Relaxed structures from a DFT study of a vacancy of Ge in free-standing monolayer GeS (puckered)

They can include metastable forms and reference structures, such as a clean host or a free molecule. Learned potentials proposed many of the starting structures, and made any amorphous part.

A slab (Ge49S50, charge -1, net moment 1 μB), relaxed in HSE06:
99
Lattice="17.7165 0 0 0 23.2662 0 0 0 19" pbc="T T F"
Ge 7.112 23.114 8.014
Ge 10.63 23.124 8.019
Ge 14.148 23.112 8.014
Ge 10.63 18.448 8.056
Ge 7.093 18.516 8.096
Ge 14.166 18.516 8.096
Ge 0.001 18.602 8.142
Ge 3.542 18.602 8.142
Ge 10.63 4.623 8.229
Ge 0.01 13.898 8.217
Ge 3.533 13.898 8.217
Ge 7.069 13.893 8.201
Ge 10.63 13.895 8.198
Ge 14.19 13.893 8.202
Ge 3.588 23.236 8.193
Ge 17.672 23.235 8.197
Ge 7.037 4.603 8.281
Ge 14.222 4.607 8.286
Ge 0.014 9.188 8.308
Ge 3.53 9.188 8.307
Ge 7.074 9.238 8.293
Ge 10.63 9.248 8.282
Ge 14.187 9.235 8.294
S 5.36 21.505 8.28
S 8.886 21.503 8.301
S 12.374 21.502 8.301
S 15.9 21.504 8.281
Ge 0.021 4.564 8.435
Ge 3.527 4.576 8.416
S 5.295 16.944 8.43
S 8.849 16.856 8.394
S 12.41 16.855 8.394
S 15.965 16.944 8.431
S 1.771 21.613 8.352
S 8.846 3.022 8.473
S 12.415 3.023 8.475
S 5.297 12.285 8.536
S 8.848 12.29 8.516
S 12.412 12.29 8.517
S 15.962 12.285 8.537
S 1.772 16.984 8.463
S 5.276 3 8.588
S 15.984 3.002 8.595
S 1.773 3.108 8.602
S 5.315 7.624 8.644
S 15.946 7.621 8.646
S 8.855 7.651 8.603
S 12.404 7.65 8.603
S 1.772 12.286 8.553
S 1.771 7.572 8.685
S 7.143 0.53 10.31
S 14.116 0.529 10.31
S 10.63 0.57 10.314
S 10.63 19.191 10.326
S 7.102 19.246 10.358
S 14.158 19.244 10.359
S 3.554 19.356 10.401
S 17.706 19.356 10.402
S 3.589 0.447 10.455
S 17.669 0.444 10.46
S 10.629 5.286 10.545
S 7.071 14.646 10.472
S 10.63 14.626 10.474
S 14.188 14.646 10.473
S 0.007 14.669 10.483
S 3.537 14.669 10.482
S 7.095 5.293 10.593
S 14.164 5.295 10.598
S 0.004 9.981 10.571
S 3.539 9.982 10.571
S 7.086 10.006 10.567
S 10.63 10.014 10.557
S 14.175 10.005 10.567
Ge 8.878 20.825 10.61
Ge 12.382 20.824 10.61
Ge 1.772 21.013 10.648
Ge 5.343 20.969 10.598
Ge 15.916 20.967 10.6
Ge 8.851 2.132 10.707
Ge 12.408 2.132 10.708
S 3.559 5.33 10.694
S 17.703 5.332 10.701
Ge 1.772 16.298 10.75
Ge 5.313 16.288 10.729
Ge 8.857 16.257 10.706
Ge 12.403 16.257 10.707
Ge 15.947 16.288 10.729
Ge 5.252 1.974 10.838
Ge 16.006 1.968 10.847
Ge 1.772 11.595 10.847
Ge 5.307 11.607 10.834
Ge 8.856 11.626 10.82
Ge 12.404 11.625 10.82
Ge 15.953 11.606 10.835
Ge 5.351 6.911 10.943
Ge 8.867 6.886 10.888
Ge 12.39 6.887 10.889
Ge 15.908 6.914 10.945
Ge 1.776 6.906 10.986

A slab (Ge49S50, charge -1, net moment 1 μB), relaxed in HSE06:
99
Lattice="17.7165 0 0 0 23.2662 0 0 0 19" pbc="T T F"
Ge 10.634 23.112 8.049
Ge 14.154 23.079 8.048
Ge 10.628 18.443 8.1
Ge 7.091 18.52 8.143
Ge 14.164 18.505 8.146
Ge 7.105 23.117 8.056
Ge 7.024 4.565 8.241
Ge 10.617 4.623 8.219
Ge 7.069 13.9 8.236
Ge 10.631 13.897 8.233
Ge 14.189 13.896 8.241
Ge -0.001 18.603 8.212
Ge 3.538 18.61 8.207
Ge 14.199 4.643 8.3
Ge 3.581 4.668 8.263
Ge 0.012 9.211 8.321
Ge 3.536 9.222 8.311
Ge 14.189 9.231 8.301
Ge 7.076 9.27 8.304
Ge 10.625 9.26 8.288
Ge 0.008 13.907 8.259
Ge 3.532 13.908 8.256
S 5.352 21.513 8.338
S 8.886 21.503 8.344
S 12.375 21.486 8.348
Ge 3.567 23.243 8.282
Ge 17.669 23.227 8.303
S 1.792 3.131 8.418
S 12.406 16.847 8.436
S 8.847 16.853 8.436
S 15.902 21.486 8.358
S 1.758 21.606 8.447
S 5.263 2.979 8.545
S 8.853 3.007 8.464
S 12.42 3.037 8.479
S 8.847 12.295 8.546
S 12.413 12.288 8.545
S 5.292 16.949 8.48
S 15.965 16.937 8.482
S 1.771 16.986 8.522
S 15.972 3.01 8.6
Ge 0.036 4.45 8.578
S 15.956 7.61 8.643
S 5.321 7.661 8.63
S 8.85 7.667 8.592
S 12.4 7.652 8.6
S 1.77 12.293 8.582
S 5.296 12.292 8.564
S 15.962 12.288 8.569
S 1.769 7.597 8.654
S 14.107 0.546 10.336
S 7.142 0.551 10.343
S 10.634 0.584 10.337
S 7.104 19.247 10.403
S 10.626 19.185 10.372
S 14.146 19.218 10.412
S 3.605 0.444 10.537
S 10.619 5.292 10.534
S 7.071 14.641 10.511
S 10.628 14.616 10.511
S 14.184 14.637 10.514
S 0.005 14.662 10.53
S 3.538 14.665 10.527
S 17.698 19.336 10.478
S 3.558 19.352 10.468
S 17.64 0.428 10.572
S 3.561 5.308 10.613
S 7.088 5.282 10.55
S 14.157 5.311 10.61
S 0.003 9.976 10.592
S 3.537 9.983 10.589
S 7.087 10.009 10.589
S 10.628 10.004 10.57
S 14.177 9.985 10.577
Ge 8.851 2.15 10.713
Ge 12.4 2.153 10.721
S 0.005 5.334 10.724
Ge 12.399 16.249 10.749
Ge 8.857 16.251 10.747
Ge 8.878 20.826 10.652
Ge 12.379 20.808 10.659
Ge 15.901 20.94 10.677
Ge 1.768 20.994 10.738
Ge 5.345 20.978 10.658
Ge 5.244 2.025 10.821
Ge 8.858 11.623 10.847
Ge 12.405 11.608 10.842
Ge 1.771 16.291 10.804
Ge 5.313 16.285 10.775
Ge 15.943 16.279 10.779
Ge 15.989 1.956 10.905
Ge 5.341 6.886 10.92
Ge 8.842 6.881 10.869
Ge 12.366 6.901 10.887
Ge 15.902 6.93 10.937
Ge 1.772 11.594 10.873
Ge 5.307 11.607 10.861
Ge 15.95 11.594 10.861
Ge 1.839 6.919 10.952

A slab (Ge49S50, charge -2), relaxed in r2SCAN+rVV10:
99
Lattice="17.6653 0 0 0 23.0312 0 0 0 19" pbc="T T F"
Ge 0.061 4.458 8.138
Ge 3.472 4.457 8.138
Ge 7.084 22.912 8.122
Ge 10.6 22.902 8.106
Ge 14.115 22.913 8.124
Ge 6.982 4.484 8.207
Ge 10.599 4.543 8.181
Ge 14.215 4.484 8.208
Ge 10.6 18.309 8.175
Ge 7.07 18.38 8.217
Ge 14.13 18.38 8.218
Ge 3.543 0.034 8.348
Ge 0.011 9.159 8.281
Ge 3.522 9.159 8.281
Ge 7.043 9.172 8.284
Ge 10.599 9.165 8.272
Ge 14.155 9.172 8.285
Ge 0.009 13.81 8.302
Ge 3.524 13.81 8.301
Ge 7.051 13.796 8.286
Ge 10.6 13.792 8.28
Ge 14.148 13.795 8.286
Ge 0.002 18.463 8.274
Ge 3.531 18.465 8.276
Ge 17.657 0.039 8.353
S 1.766 2.945 8.439
S 8.829 2.942 8.449
S 5.338 21.313 8.409
S 8.86 21.288 8.408
S 12.34 21.288 8.408
S 15.863 21.317 8.411
S 5.267 2.868 8.507
S 12.369 2.942 8.451
S 15.931 2.869 8.507
S 8.825 16.713 8.498
S 12.375 16.714 8.498
S 5.279 16.801 8.543
S 15.92 16.799 8.544
S 1.766 21.404 8.504
S 1.767 7.561 8.556
S 5.291 7.574 8.574
S 8.822 7.572 8.552
S 12.376 7.572 8.552
S 15.907 7.574 8.574
S 1.767 12.199 8.604
S 5.283 12.194 8.595
S 8.823 12.188 8.578
S 12.376 12.188 8.578
S 15.916 12.194 8.595
S 1.767 16.84 8.581
S 7.13 0.564 10.408
S 10.6 0.592 10.391
S 14.069 0.565 10.41
S 0.006 5.191 10.508
S 3.527 5.191 10.507
S 7.051 5.202 10.509
S 10.598 5.219 10.489
S 14.146 5.203 10.511
S 10.6 19.017 10.451
S 7.085 19.071 10.48
S 14.115 19.072 10.481
S 3.55 19.175 10.541
S 17.649 19.175 10.538
S 3.597 0.462 10.61
S 17.601 0.467 10.615
S 0.005 9.871 10.59
S 3.528 9.871 10.59
S 7.063 9.877 10.584
S 10.599 9.873 10.568
S 14.136 9.877 10.585
S 0.006 14.529 10.586
S 3.528 14.53 10.585
S 7.053 14.507 10.568
S 10.6 14.488 10.565
S 14.146 14.506 10.569
Ge 8.83 2.174 10.724
Ge 12.368 2.174 10.726
Ge 8.851 20.655 10.719
Ge 12.348 20.655 10.719
Ge 5.322 20.814 10.728
Ge 15.877 20.813 10.729
Ge 5.227 2.067 10.815
Ge 15.969 2.071 10.815
Ge 8.81 6.792 10.827
Ge 12.387 6.792 10.828
Ge 5.299 16.147 10.838
Ge 8.832 16.118 10.808
Ge 12.367 16.118 10.808
Ge 15.9 16.146 10.838
Ge 1.766 20.829 10.794
Ge 1.767 6.756 10.854
Ge 5.259 6.772 10.86
Ge 15.939 6.772 10.86
Ge 1.767 11.472 10.894
Ge 5.288 11.474 10.886
Ge 8.83 11.479 10.868
Ge 12.368 11.478 10.869
Ge 15.91 11.473 10.886
Ge 1.767 16.156 10.863

A slab (Ge49S50, charge +2), relaxed in HSE06:
99
Lattice="17.7165 0 0 0 23.2662 0 0 0 19" pbc="T T F"
S 2.019 3.646 7.773
S 15.918 3.284 8.073
Ge 0.263 5.186 8.113
Ge 14.139 22.992 8.09
Ge 0.04 23.102 8.127
Ge 13.994 4.873 8.154
Ge 10.503 4.785 8.299
Ge 10.622 23.186 8.288
Ge 3.56 0.076 8.359
S 12.311 3.171 8.409
Ge 7.096 4.864 8.427
Ge 7.116 23.235 8.445
Ge 0.033 9.247 8.508
Ge 3.531 9.195 8.499
Ge 7.033 9.267 8.54
Ge 10.624 9.337 8.517
Ge 14.163 9.336 8.499
Ge 0.022 18.475 8.493
Ge 7.069 18.526 8.544
Ge 10.629 18.48 8.513
Ge 14.173 18.455 8.485
Ge 7.069 13.836 8.593
Ge 10.602 13.844 8.583
Ge 0.009 13.857 8.568
Ge 3.544 13.852 8.591
Ge 14.178 13.855 8.563
Ge 3.544 18.514 8.551
S 15.95 21.546 8.603
S 8.79 3.141 8.653
S 12.404 7.694 8.745
S 15.934 7.676 8.714
S 8.872 21.603 8.738
S 12.395 21.568 8.703
S 5.503 3.051 8.776
S 1.759 7.528 8.808
S 5.28 7.571 8.786
S 8.85 7.702 8.776
S 1.833 21.739 8.826
S 1.773 12.246 8.89
S 5.3 12.227 8.909
S 8.835 12.218 8.912
S 15.954 12.243 8.873
S 12.394 12.255 8.887
S 1.787 16.91 8.899
S 5.308 16.936 8.927
S 8.834 16.934 8.914
S 12.397 16.878 8.87
S 15.965 16.9 8.869
S 5.254 21.761 8.863
Ge 3.384 3.464 9.432
Ge 15.959 1.968 9.761
S 0.028 1.004 10.331
S 10.713 0.824 10.533
S 14.179 0.946 10.458
S 3.419 1.439 10.525
S 0.015 5.153 10.481
S 14.193 5.217 10.503
S 10.636 5.35 10.647
S 7.222 0.646 10.75
Ge 12.334 2.599 10.713
S 7.113 5.396 10.769
S 3.512 9.843 10.804
S 0 9.869 10.819
S 10.635 9.906 10.848
S 14.176 9.909 10.826
S 0.003 19.348 10.771
S 3.526 19.345 10.839
S 10.651 19.306 10.794
S 14.199 19.297 10.764
S 7.073 19.389 10.821
Ge 8.933 2.366 10.949
Ge 15.967 6.798 10.935
S 7.052 9.856 10.867
S 0.002 14.571 10.873
S 3.54 14.577 10.895
S 7.076 14.57 10.891
S 10.617 14.572 10.881
S 14.18 14.571 10.866
S 3.495 5.09 10.982
Ge 12.456 6.884 11.005
Ge 15.94 20.935 10.981
Ge 5.628 2.347 11.14
Ge 1.689 6.745 11.086
Ge 5.282 6.89 11.06
Ge 8.912 7.014 11.07
Ge 1.76 20.925 11.147
Ge 12.427 20.876 11.061
Ge 8.895 20.95 11.075
Ge 1.765 11.476 11.169
Ge 5.271 11.463 11.191
Ge 8.836 11.487 11.202
Ge 12.41 11.526 11.182
Ge 15.959 11.505 11.162
Ge 1.768 16.175 11.207
Ge 5.31 16.176 11.227
Ge 8.846 16.175 11.216
Ge 12.402 16.171 11.181
Ge 15.951 16.175 11.184
Ge 5.29 20.95 11.165

A slab (Ge49S50, charge +2), relaxed in HSE06:
99
Lattice="17.7165 0 0 0 23.2662 0 0 0 19" pbc="T T F"
S 5.388 21.731 7.75
S 15.87 21.729 7.751
Ge 7.253 0.124 7.921
Ge 14.004 0.122 7.921
Ge 10.629 0.056 7.956
Ge 3.548 18.364 7.995
Ge 17.708 18.365 7.997
Ge 7.081 18.546 8.248
Ge 14.176 18.547 8.249
Ge 0.009 0.201 8.324
Ge 3.532 0.202 8.323
Ge 10.629 4.782 8.349
S 8.9 21.682 8.285
S 12.357 21.681 8.286
S 1.77 21.819 8.265
Ge 10.628 18.643 8.357
S 8.84 3.109 8.483
S 12.417 3.109 8.482
Ge 6.925 4.584 8.455
Ge 14.332 4.584 8.455
Ge 3.544 13.772 8.515
Ge 17.713 13.773 8.515
Ge 0.237 4.168 8.603
Ge 3.304 4.168 8.603
Ge 0.039 9.109 8.627
Ge 3.502 9.109 8.627
Ge 7.036 9.129 8.6
Ge 10.629 9.102 8.584
Ge 14.222 9.129 8.6
Ge 7.098 13.799 8.558
Ge 10.628 13.809 8.573
Ge 14.159 13.8 8.559
S 1.77 16.9 8.619
S 5.353 16.936 8.635
S 15.904 16.936 8.637
S 5.265 2.754 8.723
S 15.992 2.754 8.722
S 8.83 17.088 8.843
S 12.427 17.088 8.843
S 5.283 7.517 8.916
S 8.821 7.503 8.874
S 12.437 7.503 8.874
S 15.974 7.517 8.916
S 1.77 12.215 8.928
S 5.324 12.225 8.939
S 15.933 12.225 8.939
S 1.77 7.495 8.974
S 8.869 12.228 8.963
S 12.388 12.228 8.963
S 1.771 2.466 9.288
Ge 5.167 21.054 9.841
Ge 16.09 21.055 9.843
S 3.567 19.517 10.184
S 17.69 19.518 10.187
S 7.25 0.559 10.301
S 14.007 0.559 10.3
S 10.629 0.696 10.286
S 10.628 19.58 10.547
S 6.912 19.83 10.519
S 14.345 19.829 10.52
Ge 1.771 21.172 10.563
Ge 8.893 2.286 10.716
Ge 12.364 2.286 10.715
S 10.629 5.144 10.719
Ge 8.907 21.311 10.667
Ge 12.35 21.311 10.668
S 4.153 22.903 10.688
S 17.105 22.905 10.689
S 7.047 5.092 10.789
S 14.211 5.092 10.789
S 0.001 14.691 10.776
S 3.539 14.691 10.775
S 7.074 14.695 10.822
S 10.628 14.729 10.836
S 14.183 14.695 10.823
Ge 5.396 1.884 10.921
Ge 15.86 1.884 10.92
S 3.544 5.049 10.85
S 17.714 5.049 10.85
S 7.079 9.846 10.905
S 10.628 9.805 10.888
S 14.178 9.847 10.905
S 0.001 9.876 10.927
S 3.539 9.876 10.927
Ge 1.77 16.278 11
Ge 5.303 16.297 11.011
Ge 15.954 16.297 11.012
Ge 8.823 6.715 11.143
Ge 12.434 6.716 11.143
Ge 1.77 6.624 11.244
Ge 5.257 6.69 11.185
Ge 16.001 6.689 11.184
Ge 8.865 11.417 11.25
Ge 12.392 11.417 11.25
Ge 1.77 11.473 11.246
Ge 5.315 11.459 11.247
Ge 15.942 11.459 11.247
Ge 8.837 16.291 11.158
Ge 12.42 16.292 11.158

A slab (Ge49S50, charge +1, net moment 1 μB), relaxed in HSE06:
99
Lattice="17.7165 0 0 0 23.2662 0 0 0 19" pbc="T T F"
S 1.885 3.379 7.891
Ge 17.615 4.696 8.295
Ge 10.599 23.206 8.337
Ge 14.107 0.073 8.419
Ge 3.575 0.179 8.393
Ge 14.231 4.493 8.369
Ge 10.679 4.628 8.407
Ge 7.17 4.81 8.434
Ge 0.033 9.183 8.424
Ge 3.531 9.155 8.408
Ge 7.063 9.188 8.427
Ge 10.665 9.263 8.408
Ge 14.205 9.254 8.422
Ge 7.08 13.849 8.412
Ge 0.011 13.859 8.42
Ge 3.544 13.85 8.422
Ge 10.621 13.856 8.406
Ge 14.192 13.866 8.409
Ge 3.53 18.535 8.397
Ge 10.622 18.547 8.361
Ge 14.183 18.54 8.362
Ge 0.015 18.558 8.408
Ge 7.051 18.552 8.382
Ge 7.102 23.242 8.423
S 12.404 2.964 8.706
S 8.851 3.08 8.721
S 1.784 7.524 8.719
S 5.296 7.524 8.719
S 8.887 7.636 8.711
S 12.431 7.645 8.699
S 15.957 7.617 8.723
S 5.313 12.244 8.74
S 8.85 12.241 8.74
S 1.776 12.25 8.739
S 12.41 12.271 8.734
S 15.96 12.255 8.736
S 1.763 16.949 8.737
S 5.29 16.941 8.716
S 12.409 16.945 8.684
S 8.829 16.963 8.698
S 15.971 16.965 8.73
S 8.829 21.586 8.662
S 12.396 21.637 8.65
S 15.962 21.732 8.679
S 16.003 2.883 8.759
S 5.485 3.038 8.75
S 1.799 21.848 8.795
S 5.225 21.773 8.799
Ge 17.679 23.239 8.933
Ge 3.358 3.42 9.455
S 10.625 0.653 10.646
S 3.46 1.414 10.591
S 0.027 5.2 10.629
S 10.625 19.282 10.65
S 14.179 19.331 10.642
S 7.19 0.603 10.742
S 14.124 0.647 10.73
S 10.671 5.341 10.708
S 14.197 5.264 10.655
S 0.019 9.906 10.721
S 3.543 9.89 10.697
S 7.075 9.883 10.725
S 10.648 9.937 10.716
S 14.188 9.944 10.727
S 0.002 14.601 10.716
S 3.54 14.597 10.716
S 7.081 14.61 10.698
S 10.625 14.627 10.688
S 14.18 14.619 10.698
S 3.522 19.311 10.694
S 7.044 19.32 10.679
S 0.01 19.386 10.706
S 7.138 5.377 10.756
S 3.494 5.1 10.942
S 17.709 0.721 10.991
Ge 8.936 2.28 11.006
Ge 12.384 2.26 11.009
Ge 1.725 6.814 10.996
Ge 15.971 6.834 10.997
Ge 5.296 6.868 10.995
Ge 12.47 6.917 10.992
Ge 8.947 6.998 11.022
Ge 1.785 11.51 11.03
Ge 5.302 11.501 11.028
Ge 8.85 11.516 11.032
Ge 15.973 11.534 11.033
Ge 12.418 11.557 11.034
Ge 1.772 16.196 11.037
Ge 5.307 16.204 11.018
Ge 8.846 16.226 10.998
Ge 12.404 16.231 10.987
Ge 15.953 16.21 11.027
Ge 8.859 20.891 10.969
Ge 12.38 20.912 10.952
Ge 15.913 20.95 11.017
Ge 5.66 2.349 11.109
Ge 15.916 2.269 11.093
Ge 1.796 20.915 11.095
Ge 5.288 20.898 11.062

A slab (Ge49S50, charge +1, net moment 1 μB), relaxed in HSE06:
99
Lattice="17.7165 0 0 0 23.2662 0 0 0 19" pbc="T T F"
S 5.376 21.749 7.857
Ge 7.265 0.14 8.013
Ge 10.694 0.037 8.069
Ge 14.078 0.032 8.073
Ge 3.503 18.476 8.123
S 15.875 21.647 8.092
Ge 17.664 18.578 8.23
Ge 17.676 0.125 8.273
Ge 10.699 4.716 8.347
Ge 7.036 18.597 8.305
Ge 14.116 18.607 8.302
Ge 3.486 0.157 8.399
Ge 6.974 4.548 8.418
Ge 14.354 4.566 8.431
Ge 10.577 18.624 8.353
S 12.37 21.632 8.397
S 1.769 21.745 8.361
S 8.911 21.697 8.357
S 8.892 3.075 8.514
Ge 0.207 4.277 8.529
Ge 3.385 4.273 8.495
Ge 0.035 9.187 8.521
Ge 3.523 9.173 8.518
Ge 7.063 9.177 8.501
Ge 10.634 9.165 8.495
Ge 14.216 9.202 8.505
Ge 3.529 13.865 8.477
Ge 7.073 13.876 8.508
Ge 10.601 13.902 8.517
Ge 14.149 13.91 8.502
Ge 17.705 13.889 8.483
S 12.468 3.056 8.559
S 5.294 2.766 8.707
S 1.728 17.014 8.701
S 5.307 16.996 8.674
S 12.348 17.035 8.748
S 15.903 17.02 8.673
S 16.018 2.816 8.756
S 1.777 7.574 8.85
S 5.305 7.578 8.813
S 8.845 7.554 8.789
S 12.437 7.582 8.792
S 15.975 7.6 8.822
S 1.758 12.299 8.842
S 5.303 12.29 8.841
S 8.763 17.083 8.817
S 8.847 12.295 8.859
S 12.375 12.321 8.861
S 15.927 12.322 8.851
S 1.813 2.666 9.142
Ge 5.148 21.083 9.955
S 3.556 19.55 10.335
Ge 15.968 21.175 10.334
S 14.105 0.519 10.437
S 7.277 0.588 10.381
S 10.675 0.692 10.393
S 17.644 19.559 10.464
S 17.452 0.061 10.63
S 10.558 19.487 10.576
S 14.179 19.54 10.551
S 6.904 19.84 10.594
S 7.072 5.155 10.728
S 10.659 5.208 10.689
S 14.227 5.201 10.739
Ge 1.711 21.203 10.683
Ge 8.924 21.282 10.723
Ge 12.456 2.241 10.806
Ge 8.952 2.299 10.765
S 0.016 5.178 10.788
S 3.572 5.162 10.761
S 3.538 9.933 10.817
S 7.08 9.911 10.8
S 10.626 9.895 10.79
S 14.174 9.939 10.803
S -0.001 9.951 10.82
S 3.52 14.708 10.757
S 7.041 14.694 10.793
S 10.589 14.738 10.797
S 14.151 14.746 10.772
S 17.697 14.732 10.76
Ge 12.362 21.106 10.761
S 4.157 22.953 10.773
Ge 5.407 1.93 10.919
Ge 15.964 1.945 10.989
Ge 1.754 16.306 11.034
Ge 5.281 16.304 11.02
Ge 15.924 16.353 11.007
Ge 1.798 6.741 11.134
Ge 5.291 6.775 11.09
Ge 8.847 6.775 11.06
Ge 12.452 6.804 11.067
Ge 16.01 6.801 11.106
Ge 1.772 11.536 11.143
Ge 5.311 11.515 11.137
Ge 8.854 11.495 11.139
Ge 12.386 11.511 11.139
Ge 15.942 11.543 11.143
Ge 8.8 16.295 11.122
Ge 12.37 16.347 11.062

A slab (Ge49S50), relaxed in HSE06:
99
Lattice="17.7165 0 0 0 23.2662 0 0 0 19" pbc="T T F"
S 1.656 3.425 7.873
Ge 3.667 4.713 8.295
Ge 7.133 23.129 8.314
Ge 10.667 23.114 8.325
Ge 0.011 0.04 8.367
Ge 7.046 4.532 8.398
Ge 10.584 4.627 8.439
Ge 10.662 18.488 8.429
Ge 14.167 23.18 8.443
Ge 3.597 0.056 8.527
Ge 14.097 4.788 8.473
Ge 0.019 9.172 8.51
Ge 3.519 9.202 8.518
Ge 14.209 9.205 8.535
Ge 7.064 9.277 8.519
Ge 10.605 9.289 8.513
Ge 0.011 13.868 8.534
Ge 3.539 13.888 8.52
Ge 7.073 13.894 8.512
Ge 10.65 13.871 8.521
Ge 14.194 13.855 8.529
Ge 0.002 18.542 8.49
Ge 14.214 18.494 8.456
Ge 3.525 18.609 8.483
Ge 7.103 18.567 8.452
S 8.922 21.51 8.64
S 5.346 21.554 8.612
S 5.286 2.946 8.701
S 8.86 2.978 8.687
S 12.41 3.072 8.732
S 12.448 21.522 8.688
S 15.772 3.018 8.76
S 1.766 7.546 8.79
S 15.973 7.538 8.802
S 5.314 7.639 8.798
S 8.84 7.674 8.786
S 12.382 7.66 8.797
S 12.421 12.244 8.839
S 15.964 12.249 8.845
S 1.78 12.267 8.84
S 5.306 12.278 8.833
S 8.853 12.289 8.832
S 8.87 16.907 8.751
S 12.449 16.892 8.777
S 15.975 16.898 8.799
S 1.78 16.963 8.812
S 5.292 16.998 8.795
S 1.721 21.732 8.761
S 16.014 21.708 8.83
Ge 0.197 3.376 9.446
S 7.136 0.568 10.601
S 10.629 0.616 10.613
S 0.099 1.375 10.57
S 3.53 5.177 10.648
S 14.067 0.576 10.749
S 7.078 5.261 10.71
S 10.661 19.226 10.707
S 7.103 19.31 10.714
S 14.213 19.273 10.741
S 3.528 19.423 10.748
S 3.589 0.545 10.77
S 10.593 5.324 10.75
S 14.127 5.347 10.799
S 0.015 9.896 10.801
S 3.535 9.917 10.815
S 14.197 9.893 10.831
S 7.077 9.96 10.824
S 10.619 9.956 10.82
S 0.021 14.61 10.819
S 3.551 14.639 10.801
S 10.643 14.614 10.8
S 14.193 14.589 10.813
S 7.079 14.65 10.789
S 0.014 19.295 10.768
Ge 5.344 21.043 10.938
Ge 5.263 2.105 11.015
Ge 8.826 2.182 10.959
Ge 12.309 2.237 11.004
S 0.06 5.053 10.955
Ge 1.827 6.763 11.047
Ge 12.407 20.848 11
Ge 8.897 20.873 10.964
Ge 1.745 20.994 11.044
Ge 15.626 2.302 11.106
Ge 5.292 6.804 11.057
Ge 15.984 6.812 11.058
Ge 8.798 6.898 11.066
Ge 12.32 6.963 11.09
Ge 1.771 11.521 11.123
Ge 12.421 11.53 11.126
Ge 15.973 11.509 11.127
Ge 5.292 11.551 11.122
Ge 8.845 11.575 11.126
Ge 1.78 16.242 11.102
Ge 12.427 16.213 11.082
Ge 15.96 16.209 11.1
Ge 5.312 16.27 11.083
Ge 8.87 16.253 11.053
Ge 15.97 20.863 11.1

A slab (Ge49S50), relaxed in HSE06:
99
Lattice="17.7165 0 0 0 23.2662 0 0 0 19" pbc="T T F"
S 1.891 3.432 7.865
Ge 17.597 4.724 8.279
Ge 3.535 0.059 8.394
Ge 14.217 4.543 8.385
Ge 10.682 4.639 8.423
Ge 10.598 23.139 8.358
Ge 14.132 23.157 8.352
Ge 7.169 4.8 8.45
Ge 0.029 9.22 8.464
Ge 3.528 9.192 8.456
Ge 7.057 9.226 8.48
Ge 10.662 9.31 8.461
Ge 14.201 9.296 8.468
Ge 0.008 13.926 8.495
Ge 3.537 13.907 8.506
Ge 7.07 13.892 8.501
Ge 10.615 13.908 8.495
Ge 14.191 13.933 8.487
Ge 7.05 18.534 8.482
Ge 10.603 18.53 8.456
Ge 0.022 18.648 8.509
Ge 3.545 18.582 8.516
Ge 14.161 18.606 8.478
Ge 7.096 23.203 8.47
Ge 17.666 0.082 8.564
S 12.404 2.992 8.694
S 15.978 2.962 8.705
S 8.856 3.087 8.731
S 1.782 7.565 8.743
S 8.884 7.681 8.748
S 12.425 7.695 8.74
S 8.817 21.548 8.725
S 12.343 21.538 8.681
S 15.917 21.581 8.653
S 5.493 3.034 8.757
S 5.292 7.56 8.75
S 15.951 7.659 8.753
S 1.767 12.302 8.796
S 5.3 12.283 8.799
S 8.844 12.278 8.795
S 12.412 12.323 8.79
S 15.958 12.314 8.791
S 5.289 16.936 8.809
S 8.816 16.931 8.787
S 12.394 16.944 8.763
S 1.768 17 8.824
S 15.971 17.034 8.807
S 1.824 21.756 8.801
S 5.25 21.732 8.865
Ge 3.35 3.401 9.438
S 14.128 0.604 10.636
S 10.633 0.65 10.643
S 3.447 1.413 10.584
S 0.018 5.213 10.625
S 14.186 5.298 10.688
S 10.67 5.361 10.725
S 3.534 9.92 10.744
S 10.602 19.249 10.741
S 14.16 19.331 10.747
S 7.196 0.612 10.772
S 17.673 0.581 10.803
S 7.137 5.385 10.77
S 0.014 9.942 10.76
S 7.067 9.917 10.775
S 10.645 9.981 10.767
S 14.188 9.985 10.772
S 3.527 14.624 10.8
S 7.071 14.602 10.793
S 10.621 14.627 10.782
S 14.185 14.664 10.773
S 17.714 14.653 10.784
S 3.535 19.316 10.8
S 7.051 19.296 10.773
S 0.019 19.442 10.781
S 3.489 5.095 10.928
Ge 16.002 2.146 11.03
Ge 12.437 2.219 10.976
Ge 8.953 2.276 11.012
Ge 1.722 6.803 11.008
Ge 15.972 6.844 11.02
Ge 5.281 6.855 11.013
Ge 12.465 6.939 11.027
Ge 8.943 7.003 11.048
Ge 8.856 20.871 11.036
Ge 12.367 20.895 11.002
Ge 15.92 21.063 10.978
Ge 5.638 2.343 11.111
Ge 1.777 11.543 11.075
Ge 5.292 11.532 11.077
Ge 8.843 11.553 11.078
Ge 12.419 11.598 11.08
Ge 15.974 11.574 11.076
Ge 5.305 16.219 11.101
Ge 8.837 16.222 11.083
Ge 1.769 16.252 11.105
Ge 12.393 16.263 11.056
Ge 15.953 16.28 11.087
Ge 5.294 20.886 11.135
Ge 1.803 21.013 11.083
